Relaxed crystal structures

VMoB3 (Cmcm), relaxed in r2SCAN:
{"group": "Cmcm", "cell": {"a": 3.079, "b": 18.919, "c": 3.025}, "sites": [["V", "4c", 0, 0.0688, 0.25], ["Mo", "4c", 0, 0.7984, 0.25], ["B", "4c", 0, 0.3868, 0.25], ["B", "4c", 0, 0.4778, 0.25], ["B", "4c", 0, 0.663, 0.25]]}

MoAlB3 (Cmcm), relaxed in r2SCAN:
{"group": "Cmcm", "cell": {"a": 3.154, "b": 19.084, "c": 3.016}, "sites": [["Al", "4c", 0, 0.0703, 0.25], ["Mo", "4c", 0, 0.7958, 0.25], ["B", "4c", 0, 0.3865, 0.25], ["B", "4c", 0, 0.4771, 0.25], ["B", "4c", 0, 0.6621, 0.25]]}

MgMoB3 (Cmcm), relaxed in r2SCAN:
{"group": "Cmcm", "cell": {"a": 3.269, "b": 19.08, "c": 3.072}, "sites": [["Mg", "4c", 0, 0.0702, 0.25], ["Mo", "4c", 0, 0.7956, 0.25], ["B", "4c", 0, 0.3833, 0.25], ["B", "4c", 0, 0.4779, 0.25], ["B", "4c", 0, 0.6668, 0.25]]}

Ti2B3 (Cmcm), relaxed in PBEsol:
{"group": "Cmcm", "cell": {"a": 3.209, "b": 18.903, "c": 3.021}, "sites": [["Ti", "4c", 0, 0.069, 0.25], ["Ti", "4c", 0, 0.7958, 0.25], ["B", "4c", 0, 0.3843, 0.25], ["B", "4c", 0, 0.4769, 0.25], ["B", "4c", 0, 0.6641, 0.25]]}

Nb2BeB2 (Cmcm), relaxed in r2SCAN:
{"group": "Cmcm", "cell": {"a": 3.29, "b": 20.198, "c": 3.202}, "sites": [["Nb", "4c", 0, 0.0746, 0.25], ["Nb", "4c", 0, 0.7948, 0.25], ["B", "4c", 0, 0.38, 0.25], ["Be", "4c", 0, 0.4732, 0.25], ["B", "4c", 0, 0.6668, 0.25]]}

NbMoBeB2 (Cmcm), relaxed in r2SCAN:
{"group": "Cmcm", "cell": {"a": 3.192, "b": 20.132, "c": 3.171}, "sites": [["Mo", "4c", 0, 0.0757, 0.25], ["Nb", "4c", 0, 0.7957, 0.25], ["B", "4c", 0, 0.3806, 0.25], ["Be", "4c", 0, 0.4731, 0.25], ["B", "4c", 0, 0.6661, 0.25]]}

NbRuB3 (Cmcm), relaxed in PBEsol:
{"group": "Cmcm", "cell": {"a": 3.326, "b": 18.352, "c": 3.043}, "sites": [["Nb", "4c", 0, 0.0733, 0.25], ["Ru", "4c", 0, 0.7992, 0.25], ["B", "4c", 0, 0.3755, 0.25], ["B", "4c", 0, 0.4751, 0.25], ["B", "4c", 0, 0.6783, 0.25]]}

NbRuB3 (Cmcm), relaxed in r2SCAN:
{"group": "Cmcm", "cell": {"a": 3.348, "b": 18.393, "c": 3.057}, "sites": [["Nb", "4c", 0, 0.0735, 0.25], ["Ru", "4c", 0, 0.7993, 0.25], ["B", "4c", 0, 0.3752, 0.25], ["B", "4c", 0, 0.4752, 0.25], ["B", "4c", 0, 0.6785, 0.25]]}

NbFeB3 (Cmcm), relaxed in PBEsol:
{"group": "Cmcm", "cell": {"a": 3.192, "b": 17.791, "c": 3.021}, "sites": [["Nb", "4c", 0, 0.0769, 0.25], ["Fe", "4c", 0, 0.7964, 0.25], ["B", "4c", 0, 0.3698, 0.25], ["B", "4c", 0, 0.4743, 0.25], ["B", "4c", 0, 0.6832, 0.25]]}

VRuB3 (Cmcm), relaxed in r2SCAN:
{"group": "Cmcm", "cell": {"a": 3.183, "b": 18.269, "c": 2.956}, "sites": [["V", "4c", 0, 0.0704, 0.25], ["Ru", "4c", 0, 0.8021, 0.25], ["B", "4c", 0, 0.3819, 0.25], ["B", "4c", 0, 0.4763, 0.25], ["B", "4c", 0, 0.6728, 0.25]]}

NbOsB3 (Cmcm), relaxed in r2SCAN:
{"group": "Cmcm", "cell": {"a": 3.392, "b": 18.427, "c": 3.046}, "sites": [["Nb", "4c", 0, 0.0733, 0.25], ["Os", "4c", 0, 0.799, 0.25], ["B", "4c", 0, 0.3753, 0.25], ["B", "4c", 0, 0.4752, 0.25], ["B", "4c", 0, 0.6784, 0.25]]}

ZrRuB3 (Cmcm), relaxed in PBEsol:
{"group": "Cmcm", "cell": {"a": 3.465, "b": 18.446, "c": 3.074}, "sites": [["Zr", "4c", 0, 0.0741, 0.25], ["Ru", "4c", 0, 0.797, 0.25], ["B", "4c", 0, 0.3735, 0.25], ["B", "4c", 0, 0.4754, 0.25], ["B", "4c", 0, 0.6781, 0.25]]}

NbIrB3 (Cmcm), relaxed in r2SCAN:
{"group": "Cmcm", "cell": {"a": 3.311, "b": 18.279, "c": 3.169}, "sites": [["Nb", "4c", 0, 0.0734, 0.25], ["Ir", "4c", 0, 0.7969, 0.25], ["B", "4c", 0, 0.3759, 0.25], ["B", "4c", 0, 0.4753, 0.25], ["B", "4c", 0, 0.6779, 0.25]]}
